Relaxed structures: Pnma PtSi(011) on Pnma TaVO5(100)

1 cell of PtSi(011) on 1 of TaVO5(100), with [100] along [010]; the film is strained by +0.1% and −1.3% in the plane and +0.6% along its normal. The learned potential PET-MAD placed the film on the substrate, for up to three pairs of terminations. DFT then relaxed up to 6 Å on each side of the interface, with the rest of the substrate held and the rest of the film rigid, and the same atoms of each slab alone.

The interface (40 O, 16 Pt, 16 Si, 8 Ta and 8 V atoms), relaxed in r2SCAN+rVV10:
88
Lattice="5.5396 0 0 0 6.9512 0 0 0 50.4" pbc="T T F"
O 4.163 6.663 6.62
V 4.144 0.295 8.079
O 0.03 1.33 8.305
O 2.696 1.305 8.277
O 4.145 5.915 9.248
Ta 1.382 2.151 9.385
O 0.051 3.513 9.808
O 2.739 3.493 9.79
Ta 4.153 4.488 10.542
O 1.392 1.106 10.887
O 2.74 5.681 11.537
O 5.529 5.71 11.547
V 1.376 6.563 11.856
O 4.152 3.55 12.326
O 1.385 0.178 13.449
V 4.155 3.281 14.034
O 0.007 2.395 14.423
O 2.763 2.395 14.423
O 4.155 4.744 14.919
Ta 1.385 1.099 15.178
O 0 0 15.872
O 2.77 0 15.872
Ta 4.155 5.852 16.565
O 1.385 2.207 16.825
O 2.777 4.556 17.321
O 5.533 4.556 17.321
V 1.385 3.67 17.709
O 4.155 6.773 18.294
O 1.385 3.298 19.392
V 4.155 0.195 19.977
O 0.007 1.08 20.366
O 2.763 1.08 20.366
O 4.155 5.682 20.862
Ta 1.385 2.377 21.121
O 0 3.476 21.815
O 2.77 3.476 21.815
Ta 4.155 4.574 22.508
O 1.385 1.269 22.768
O 2.777 5.871 23.264
O 5.533 5.871 23.264
V 1.385 6.756 23.652
O 4.155 3.654 24.237
O 1.375 0.134 25.387
V 4.072 3.215 25.869
O 2.624 2.429 26.211
O 5.389 2.258 26.28
O 4.126 4.78 26.753
Ta 1.334 1.11 27.066
O 5.537 0.046 27.933
O 2.805 0.199 27.899
Ta 4.097 5.789 28.276
O 1.265 2.518 28.524
O 2.642 4.838 29.254
O 5.349 4.774 29.418
V 1.271 3.851 29.569
O 1.402 3.255 31.205
Si 2.589 6.734 32.642
Si 1.787 3.281 32.79
Pt 3.56 4.706 33.616
Pt 0.822 1.18 33.667
Pt 3.521 1.826 33.771
Pt 0.834 5.285 33.884
Si 5.318 3.231 34.531
Si 4.534 6.735 34.561
Si 1.867 1.528 35.749
Si 2.566 5.044 35.739
Pt 3.563 2.988 36.611
Pt 0.83 6.459 36.642
Pt 0.787 3.56 36.825
Pt 3.621 0.088 36.909
Si 5.375 1.522 37.739
Si 4.586 4.972 37.745
Si 2.619 3.214 38.811
Si 1.809 6.69 38.808
Pt 3.581 1.148 39.696
Pt 0.842 4.629 39.688
Pt 0.83 1.734 39.959
Pt 3.595 5.205 39.967
Si 4.618 3.156 40.84
Si 5.348 6.633 40.838
Si 2.592 1.446 41.979
Si 1.833 4.922 41.978
Pt 0.788 2.875 42.734
Pt 3.632 6.351 42.744
Pt 0.826 0.002 42.961
Pt 3.597 3.478 42.964
Si 4.549 1.409 43.794
Si 5.418 4.884 43.794

The slab of Pnma TaVO5(100) alone (40 O, 8 Ta and 8 V atoms), relaxed in r2SCAN+rVV10:
56
Lattice="5.5396 0 0 0 6.9512 0 0 0 38.4" pbc="T T F"
O 4.163 6.663 6.987
V 4.144 0.295 8.446
O 2.696 1.305 8.644
O 0.03 1.33 8.672
O 4.145 5.915 9.615
Ta 1.382 2.151 9.752
O 0.051 3.513 10.175
O 2.739 3.493 10.157
Ta 4.153 4.488 10.909
O 1.392 1.106 11.255
O 2.74 5.681 11.904
O 5.529 5.71 11.914
V 1.376 6.563 12.223
O 4.152 3.55 12.693
O 1.385 0.178 13.816
V 4.155 3.281 14.401
O 0.007 2.395 14.79
O 2.763 2.395 14.79
O 4.155 4.744 15.286
Ta 1.385 1.099 15.545
O 0 0 16.239
O 2.77 0 16.239
Ta 4.155 5.852 16.932
O 1.385 2.207 17.192
O 2.777 4.556 17.688
O 5.533 4.556 17.688
V 1.385 3.67 18.076
O 4.155 6.773 18.661
O 1.385 3.298 19.759
V 4.155 0.195 20.344
O 0.007 1.08 20.733
O 2.763 1.08 20.733
O 4.155 5.682 21.229
Ta 1.385 2.377 21.488
O 0 3.476 22.182
O 2.77 3.476 22.182
Ta 4.155 4.574 22.875
O 1.385 1.269 23.135
O 2.777 5.871 23.631
O 5.533 5.871 23.631
V 1.385 6.756 24.019
O 4.155 3.654 24.604
O 1.376 0.123 25.715
V 4.014 3.122 26.207
O 2.523 2.43 26.469
O 5.262 2.101 26.595
O 4.138 4.636 27.137
Ta 1.318 1.064 27.506
O 2.859 0.199 28.177
O 0.019 6.882 28.26
Ta 4.066 5.684 28.641
O 1.216 2.439 28.843
O 2.568 4.886 29.551
O 5.244 4.751 29.836
V 1.216 3.827 29.951
O 1.386 3.302 31.421

The strained slab of Pnma PtSi(011) alone (16 Pt and 16 Si atoms), relaxed in r2SCAN+rVV10:
32
Lattice="5.5396 0 0 0 6.9512 0 0 0 25.6" pbc="T T F"
Si 1.77 3.258 7.195
Si 2.57 6.734 7.196
Pt 0.806 1.202 8.158
Pt 3.533 4.678 8.159
Pt 3.521 1.832 8.354
Pt 0.819 5.308 8.351
Si 5.338 3.254 9.065
Si 4.542 6.729 9.067
Si 1.831 1.56 10.242
Si 2.509 5.035 10.242
Pt 3.533 2.999 11.144
Pt 0.806 6.476 11.139
Pt 3.589 0.099 11.406
Pt 0.75 3.576 11.4
Si 5.337 1.521 12.25
Si 4.543 4.996 12.254
Si 2.575 3.234 13.323
Si 1.766 6.71 13.32
Pt 3.538 1.169 14.208
Pt 0.799 4.649 14.2
Pt 0.787 1.754 14.471
Pt 3.552 5.226 14.478
Si 5.305 6.654 15.35
Si 4.575 3.176 15.352
Si 2.549 1.467 16.491
Si 1.79 4.942 16.49
Pt 0.745 2.896 17.246
Pt 3.589 6.371 17.256
Pt 0.783 0.023 17.473
Pt 3.554 3.498 17.476
Si 4.506 1.429 18.306
Si 5.375 4.905 18.306
